Relaxed structures: Ag(111) on Sc2O3(110) (bixbyite structure)

The metal film is strained to fit the substrate, and the learned potential PET-MAD placed it. DFT then relaxed the substrate's upper half and the film's two nearest planes, with the rest of the film rigid.

The substrate's slab alone (96 O and 64 Sc atoms), relaxed in r2SCAN+rVV10:
160
Lattice="5.6656 8.0123 0 -11.3311 8.0123 0 0 0 33.2691" pbc="T T F"
O -3.72 6.732 5.508
O -5.975 9.213 5.5
O 2.523 9.213 5.5
O -6.553 14.744 5.508
Sc 1.056 5.086 5.617
O -8.065 7.026 5.58
O 0.433 7.026 5.58
Sc -1.777 13.098 5.617
O 2.112 3.327 5.669
O -0.721 11.339 5.669
O -0.839 4.728 5.83
Sc -1.653 6.725 5.796
Sc -7.3 10.675 5.793
Sc 1.199 10.674 5.793
O -3.671 12.741 5.83
Sc -4.486 14.737 5.796
O -10.475 8.684 5.874
O -1.977 8.684 5.874
Sc -4.054 8.734 5.96
Sc 4.444 8.734 5.96
O -3.653 3.979 7
Sc -6.903 7.855 7.01
Sc 1.595 7.855 7.01
O -6.486 11.991 7
Sc 1.361 2.012 7.245
O -6.36 5.746 7.156
O 2.139 5.746 7.156
Sc -1.472 10.024 7.245
O -0.69 2.316 7.304
Sc -4.261 5.977 7.326
O -3.523 10.328 7.304
Sc -7.094 13.989 7.326
O -7.857 9.677 7.42
O 0.641 9.677 7.42
Sc -1.625 4.112 7.621
Sc -4.458 12.124 7.621
O -2.196 6.198 7.683
O -4.843 7.965 7.674
O 3.655 7.965 7.674
O -5.028 14.211 7.683
O -7.677 7.304 8.915
O 0.821 7.304 8.915
O -10.514 8.743 8.933
O -2.015 8.743 8.933
Sc -7.31 11.159 8.887
Sc 1.189 11.159 8.887
O 1.894 3.238 8.996
O -0.939 11.25 8.996
Sc -1.202 1.279 9.107
Sc -6.884 5.287 9.134
Sc 1.614 5.287 9.134
Sc -4.035 9.291 9.107
O -0.41 4.862 9.195
O -3.243 12.874 9.195
O -2.437 3.002 9.269
O -4.722 5.174 9.267
O -5.269 11.015 9.269
O -7.555 13.187 9.267
Sc -9.705 6.878 9.362
Sc -1.206 6.878 9.362
O -4.995 8.108 10.507
O 3.503 8.108 10.507
Sc -9.721 9.876 10.559
Sc -1.223 9.876 10.559
O -7.57 10.054 10.587
O 0.928 10.054 10.587
Sc -1.422 4.009 10.836
O -2.42 5.863 10.77
Sc -7.082 8.01 10.808
Sc 1.416 8.01 10.808
Sc -4.255 12.021 10.836
O -5.253 13.876 10.77
O -0.412 2.149 10.91
O -3.245 10.161 10.91
O -6.601 5.97 11.083
O 1.897 5.97 11.083
Sc -4.452 6.153 11.085
Sc 4.046 6.153 11.085
O -9.168 7.912 11.157
O -0.669 7.912 11.157
Sc -1.623 1.147 12.319
Sc -4.455 9.16 12.319
O 1.894 2.821 12.402
O -0.41 4.99 12.41
O -0.939 10.833 12.402
O -3.242 13.002 12.41
O -2.429 3.14 12.473
O -5.262 11.152 12.473
Sc -1.621 6.715 12.57
Sc -7.292 10.733 12.59
Sc 1.207 10.733 12.59
Sc -4.453 14.727 12.57
O -4.739 4.774 12.662
O -3.655 7.283 12.732
O 4.844 7.283 12.732
O -6.488 8.734 12.72
O 2.011 8.734 12.72
O -7.571 12.787 12.662
Sc -6.884 4.873 12.848
Sc 1.614 4.873 12.848
O -0.678 1.776 14.045
O -9.3 7.996 13.977
O -0.802 7.995 13.977
O -3.511 9.788 14.045
Sc -1.214 3.85 14.051
Sc -4.047 11.862 14.051
Sc 1.414 2.002 14.259
Sc -4.259 6.008 14.293
Sc 4.239 6.008 14.293
O -6.333 6.34 14.259
O 2.166 6.34 14.259
Sc -1.419 10.014 14.259
O -2.172 5.66 14.366
O -5.005 13.672 14.366
Sc -7.302 8.164 14.513
Sc 1.196 8.164 14.513
O -7.841 10.243 14.574
O 0.657 10.243 14.574
O 0.822 4.009 14.651
O -2.011 12.021 14.651
Sc -1.652 7.105 15.805
Sc -4.485 15.118 15.805
O -2.044 3.248 15.867
O -4.857 4.715 15.919
O -3.761 7.242 15.9
O 4.737 7.241 15.9
O -4.877 11.261 15.867
O -7.69 12.728 15.919
Sc -1.217 1.267 16.063
Sc -6.862 5.294 16.142
Sc 1.636 5.294 16.142
O -10.402 9.21 16.133
O -1.903 9.21 16.133
Sc -4.05 9.279 16.063
O -8.081 7.011 16.218
O 0.417 7.011 16.218
O -6.116 8.893 16.156
O 2.382 8.893 16.156
Sc -6.947 10.852 16.459
Sc 1.552 10.852 16.459
O 0.706 4.085 17.477
Sc -4.012 5.781 17.463
O -1.918 5.99 17.459
O -2.127 12.097 17.477
Sc -6.845 13.793 17.463
O -4.751 14.003 17.459
Sc -1.465 3.984 17.646
Sc -7.094 7.987 17.609
Sc 1.405 7.986 17.609
Sc -4.298 11.996 17.646
Sc 1.151 2.216 17.805
O -5.894 6.429 17.837
O 2.604 6.429 17.837
O -8.177 9.72 17.816
O 0.322 9.72 17.816
Sc -1.681 10.229 17.805
O -0.846 1.957 17.983
O -3.678 9.97 17.983
O -3.442 3.921 18.063
O -6.275 11.934 18.063

The strained film alone (80 Ag atoms), relaxed in r2SCAN+rVV10:
80
Lattice="5.6656 8.0123 0 -11.3311 8.0123 0 0 0 33.2691" pbc="T T F"
Ag -0.499 1.242 20.226
Ag -2.765 2.845 20.226
Ag -0.216 4.047 20.226
Ag -5.031 4.447 20.226
Ag 2.334 5.248 20.226
Ag -2.482 5.649 20.226
Ag -7.298 6.05 20.226
Ag 0.068 6.851 20.226
Ag -4.748 7.251 20.226
Ag -9.564 7.652 20.226
Ag 2.617 8.053 20.226
Ag -2.199 8.453 20.226
Ag -7.014 8.854 20.226
Ag 0.351 9.655 20.226
Ag -4.465 10.056 20.226
Ag -9.281 10.456 20.226
Ag -1.915 11.258 20.226
Ag -6.731 11.658 20.226
Ag -4.182 12.86 20.226
Ag -6.448 14.463 20.226
Ag -1.145 2.731 22.629
Ag 1.404 3.933 22.629
Ag -3.411 4.334 22.629
Ag -0.862 5.535 22.629
Ag -5.678 5.936 22.629
Ag 1.688 6.737 22.629
Ag -3.128 7.138 22.629
Ag -7.944 7.538 22.629
Ag 4.237 7.939 22.629
Ag -0.579 8.34 22.629
Ag -5.394 8.74 22.629
Ag -10.21 9.141 22.629
Ag 1.971 9.542 22.629
Ag -2.845 9.942 22.629
Ag -7.661 10.343 22.629
Ag -0.295 11.144 22.629
Ag -5.111 11.545 22.629
Ag -2.562 12.746 22.629
Ag -7.377 13.147 22.629
Ag -4.828 14.349 22.629
Ag 0.485 2.628 25.018
Ag -1.782 4.231 25.018
Ag 0.768 5.433 25.018
Ag -4.048 5.833 25.018
Ag 3.317 6.635 25.018
Ag -1.498 7.035 25.018
Ag -6.314 7.436 25.018
Ag 1.051 8.237 25.018
Ag -3.765 8.638 25.018
Ag -8.58 9.038 25.018
Ag 3.601 9.439 25.018
Ag -1.215 9.839 25.018
Ag -6.031 10.24 25.018
Ag 1.334 11.041 25.018
Ag -3.481 11.442 25.018
Ag -8.297 11.843 25.018
Ag -0.932 12.644 25.018
Ag -5.747 13.044 25.018
Ag -3.198 14.246 25.018
Ag -5.464 15.849 25.018
Ag -0.46 1.293 27.371
Ag -2.726 2.895 27.371
Ag -0.176 4.097 27.371
Ag -4.992 4.498 27.371
Ag 2.373 5.299 27.371
Ag -2.443 5.7 27.371
Ag -7.258 6.1 27.371
Ag 0.107 6.902 27.371
Ag -4.709 7.302 27.371
Ag -9.525 7.703 27.371
Ag 2.656 8.103 27.371
Ag -2.159 8.504 27.371
Ag -6.975 8.905 27.371
Ag 0.39 9.706 27.371
Ag -4.426 10.106 27.371
Ag -9.241 10.507 27.371
Ag -1.876 11.308 27.371
Ag -6.692 11.709 27.371
Ag -4.142 12.911 27.371
Ag -6.408 14.513 27.371
